Relaxed structures: SrGaAlS4

In SrGaAlS4, every Al atom was replaced by B, Sc, In or Tl. Each began in the structure of SrGaAlS4, and the atoms and the lattice relaxed within its symmetry.

SrGaAlS4 (P4/nbm), relaxed in LDA (GPAW):
{"group": "P4/nbm", "origin": 2, "cell": {"a": 7.269, "c": 5.882}, "sites": [["Al", "2c", 0.25, 0.75, 0], ["Ga", "2d", 0.25, 0.75, 0.5], ["S", "8m", 0.0815, 0.5815, 0.244], ["Sr", "2a", 0.25, 0.25, 0]]}

SrGaAlS4 (P4/nbm), relaxed in rMS-RPBEl (VASP):
{"group": "P4/nbm", "origin": 2, "cell": {"a": 7.619, "c": 6.006}, "sites": [["Al", "2c", 0.25, 0.75, 0], ["Ga", "2d", 0.25, 0.75, 0.5], ["S", "8m", 0.0896, 0.5896, 0.2434], ["Sr", "2a", 0.25, 0.25, 0]]}

SrGaAlS4 (P4/nbm), relaxed in r2SCAN+D3(BJ)-ATM+SOC (our DFT code):
{"group": "P4/nbm", "origin": 2, "cell": {"a": 7.429, "c": 5.925}, "sites": [["Al", "2c", 0.25, 0.75, 0], ["Ga", "2d", 0.25, 0.75, 0.5], ["S", "8m", 0.0861, 0.5861, 0.245], ["Sr", "2a", 0.25, 0.25, 0]]}

SrGaAlS4 (P4/nbm), relaxed in r2SCAN0 (our DFT code):
{"group": "P4/nbm", "origin": 2, "cell": {"a": 7.466, "c": 5.929}, "sites": [["Al", "2c", 0.25, 0.75, 0], ["Ga", "2d", 0.25, 0.75, 0.5], ["S", "8m", 0.0878, 0.5878, 0.2447], ["Sr", "2a", 0.25, 0.25, 0]]}

SrGaBS4 (P4/nbm), relaxed in PBEsol (our DFT code):
{"group": "P4/nbm", "origin": 2, "cell": {"a": 7.321, "c": 5.748}, "sites": [["B", "2c", 0.25, 0.75, 0], ["Ga", "2d", 0.25, 0.75, 0.5], ["S", "8m", 0.101, 0.601, 0.2108], ["Sr", "2a", 0.25, 0.25, 0]]}

SrGaBS4 (P4/nbm), relaxed in r2SCAN+D3(BJ)-ATM+SOC (our DFT code):
{"group": "P4/nbm", "origin": 2, "cell": {"a": 7.375, "c": 5.745}, "sites": [["B", "2c", 0.25, 0.75, 0], ["Ga", "2d", 0.25, 0.75, 0.5], ["S", "8m", 0.1019, 0.6019, 0.213], ["Sr", "2a", 0.25, 0.25, 0]]}

SrGaBS4 (P4/nbm), relaxed in r2SCAN0 (our DFT code):
{"group": "P4/nbm", "origin": 2, "cell": {"a": 7.41, "c": 5.741}, "sites": [["B", "2c", 0.25, 0.75, 0], ["Ga", "2d", 0.25, 0.75, 0.5], ["S", "8m", 0.1035, 0.6035, 0.2125], ["Sr", "2a", 0.25, 0.25, 0]]}

SrGaBS4 (P4/nbm), relaxed in HSE06 (our DFT code):
{"group": "P4/nbm", "origin": 2, "cell": {"a": 7.443, "c": 5.77}, "sites": [["B", "2c", 0.25, 0.75, 0], ["Ga", "2d", 0.25, 0.75, 0.5], ["S", "8m", 0.104, 0.604, 0.2107], ["Sr", "2a", 0.25, 0.25, 0]]}

SrGaScS4 (P4/nbm), relaxed in PBEsol (our DFT code):
{"group": "P4/nbm", "origin": 2, "cell": {"a": 7.449, "c": 6.012}, "sites": [["Ga", "2d", 0.25, 0.75, 0.5], ["S", "8m", 0.0769, 0.5769, 0.2588], ["Sc", "2c", 0.25, 0.75, 0], ["Sr", "2a", 0.25, 0.25, 0]]}

SrGaScS4 (P4/nbm), relaxed in r2SCAN+D3(BJ)-ATM+SOC (our DFT code):
{"group": "P4/nbm", "origin": 2, "cell": {"a": 7.515, "c": 6.055}, "sites": [["Ga", "2d", 0.25, 0.75, 0.5], ["S", "8m", 0.0792, 0.5792, 0.2602], ["Sc", "2c", 0.25, 0.75, 0], ["Sr", "2a", 0.25, 0.25, 0]]}

SrGaScS4 (P4/nbm), relaxed in r2SCAN0 (our DFT code):
{"group": "P4/nbm", "origin": 2, "cell": {"a": 7.568, "c": 6.067}, "sites": [["Ga", "2d", 0.25, 0.75, 0.5], ["S", "8m", 0.0814, 0.5814, 0.2603], ["Sc", "2c", 0.25, 0.75, 0], ["Sr", "2a", 0.25, 0.25, 0]]}

SrGaScS4 (P4/nbm), relaxed in HSE06 (our DFT code):
{"group": "P4/nbm", "origin": 2, "cell": {"a": 7.593, "c": 6.081}, "sites": [["Ga", "2d", 0.25, 0.75, 0.5], ["S", "8m", 0.0812, 0.5812, 0.2592], ["Sc", "2c", 0.25, 0.75, 0], ["Sr", "2a", 0.25, 0.25, 0]]}

SrGaInS4 (P4/nbm), relaxed in PBEsol (our DFT code):
{"group": "P4/nbm", "origin": 2, "cell": {"a": 7.359, "c": 6.153}, "sites": [["Ga", "2d", 0.25, 0.75, 0.5], ["In", "2c", 0.25, 0.75, 0], ["S", "8m", 0.0748, 0.5748, 0.2648], ["Sr", "2a", 0.25, 0.25, 0]]}

SrGaInS4 (P4/nbm), relaxed in r2SCAN+D3(BJ)-ATM+SOC (our DFT code):
{"group": "P4/nbm", "origin": 2, "cell": {"a": 7.426, "c": 6.183}, "sites": [["Ga", "2d", 0.25, 0.75, 0.5], ["In", "2c", 0.25, 0.75, 0], ["S", "8m", 0.0774, 0.5774, 0.2648], ["Sr", "2a", 0.25, 0.25, 0]]}

SrGaInS4 (P4/nbm), relaxed in r2SCAN0 (our DFT code):
{"group": "P4/nbm", "origin": 2, "cell": {"a": 7.471, "c": 6.184}, "sites": [["Ga", "2d", 0.25, 0.75, 0.5], ["In", "2c", 0.25, 0.75, 0], ["S", "8m", 0.0797, 0.5797, 0.264], ["Sr", "2a", 0.25, 0.25, 0]]}

SrGaInS4 (P4/nbm), relaxed in HSE06 (our DFT code):
{"group": "P4/nbm", "origin": 2, "cell": {"a": 7.503, "c": 6.208}, "sites": [["Ga", "2d", 0.25, 0.75, 0.5], ["In", "2c", 0.25, 0.75, 0], ["S", "8m", 0.0795, 0.5795, 0.2635], ["Sr", "2a", 0.25, 0.25, 0]]}

SrGaTlS4 (P4/nbm), relaxed in PBEsol (our DFT code):
{"group": "P4/nbm", "origin": 2, "cell": {"a": 7.341, "c": 6.223}, "sites": [["Ga", "2d", 0.25, 0.75, 0.5], ["S", "8m", 0.0717, 0.5717, 0.2727], ["Sr", "2a", 0.25, 0.25, 0], ["Tl", "2c", 0.25, 0.75, 0]]}

SrGaTlS4 (P4/nbm), relaxed in LDA (GPAW):
{"group": "P4/nbm", "origin": 2, "cell": {"a": 7.236, "c": 6.165}, "sites": [["Ga", "2d", 0.25, 0.75, 0.5], ["S", "8m", 0.0694, 0.5694, 0.2716], ["Sr", "2a", 0.25, 0.25, 0], ["Tl", "2c", 0.25, 0.75, 0]]}

SrGaTlS4 (P4/nbm), relaxed in rMS-RPBEl (VASP):
{"group": "P4/nbm", "origin": 2, "cell": {"a": 7.616, "c": 6.345}, "sites": [["Ga", "2d", 0.25, 0.75, 0.5], ["S", "8m", 0.079, 0.579, 0.2707], ["Sr", "2a", 0.25, 0.25, 0], ["Tl", "2c", 0.25, 0.75, 0]]}

SrGaTlS4 (P4/nbm), relaxed in r2SCAN+D3(BJ)-ATM+SOC (our DFT code):
{"group": "P4/nbm", "origin": 2, "cell": {"a": 7.401, "c": 6.263}, "sites": [["Ga", "2d", 0.25, 0.75, 0.5], ["S", "8m", 0.0747, 0.5747, 0.2718], ["Sr", "2a", 0.25, 0.25, 0], ["Tl", "2c", 0.25, 0.75, 0]]}

SrGaTlS4 (P4/nbm), relaxed in r2SCAN0 (our DFT code):
{"group": "P4/nbm", "origin": 2, "cell": {"a": 7.451, "c": 6.265}, "sites": [["Ga", "2d", 0.25, 0.75, 0.5], ["S", "8m", 0.0773, 0.5773, 0.2703], ["Sr", "2a", 0.25, 0.25, 0], ["Tl", "2c", 0.25, 0.75, 0]]}

SrGaTlS4 (P4/nbm), relaxed in HSE06 (our DFT code):
{"group": "P4/nbm", "origin": 2, "cell": {"a": 7.488, "c": 6.286}, "sites": [["Ga", "2d", 0.25, 0.75, 0.5], ["S", "8m", 0.0771, 0.5771, 0.27], ["Sr", "2a", 0.25, 0.25, 0], ["Tl", "2c", 0.25, 0.75, 0]]}

SrGaScS4 (P4/nbm), held on the lattice of SrGaAlS4, relaxed in r2SCAN (our DFT code):
{"group": "P4/nbm", "origin": 2, "cell": {"a": 7.485, "c": 5.947}, "sites": [["Ga", "2d", 0.25, 0.75, 0.5], ["S", "8m", 0.0777, 0.5777, 0.2605], ["Sc", "2c", 0.25, 0.75, 0], ["Sr", "2a", 0.25, 0.25, 0]]}

SrGaScS4 (P4/nbm), held on the lattice of SrGaAlS4, relaxed in PBEsol (our DFT code):
{"group": "P4/nbm", "origin": 2, "cell": {"a": 7.362, "c": 5.915}, "sites": [["Ga", "2d", 0.25, 0.75, 0.5], ["S", "8m", 0.0743, 0.5743, 0.2593], ["Sc", "2c", 0.25, 0.75, 0], ["Sr", "2a", 0.25, 0.25, 0]]}

SrGaScS4 (P4/nbm), held on the lattice of SrGaAlS4, relaxed in r2SCAN+D3(BJ)-ATM+SOC (our DFT code):
{"group": "P4/nbm", "origin": 2, "cell": {"a": 7.429, "c": 5.925}, "sites": [["Ga", "2d", 0.25, 0.75, 0.5], ["S", "8m", 0.0765, 0.5765, 0.2607], ["Sc", "2c", 0.25, 0.75, 0], ["Sr", "2a", 0.25, 0.25, 0]]}

SrGaScS4 (P4/nbm), held on the lattice of SrGaAlS4, relaxed in r2SCAN0 (our DFT code):
{"group": "P4/nbm", "origin": 2, "cell": {"a": 7.466, "c": 5.928}, "sites": [["Ga", "2d", 0.25, 0.75, 0.5], ["S", "8m", 0.0782, 0.5782, 0.2609], ["Sc", "2c", 0.25, 0.75, 0], ["Sr", "2a", 0.25, 0.25, 0]]}

SrGaScS4 (P4/nbm), held on the lattice of SrGaAlS4, relaxed in HSE06 (our DFT code):
{"group": "P4/nbm", "origin": 2, "cell": {"a": 7.491, "c": 5.957}, "sites": [["Ga", "2d", 0.25, 0.75, 0.5], ["S", "8m", 0.0781, 0.5781, 0.2598], ["Sc", "2c", 0.25, 0.75, 0], ["Sr", "2a", 0.25, 0.25, 0]]}
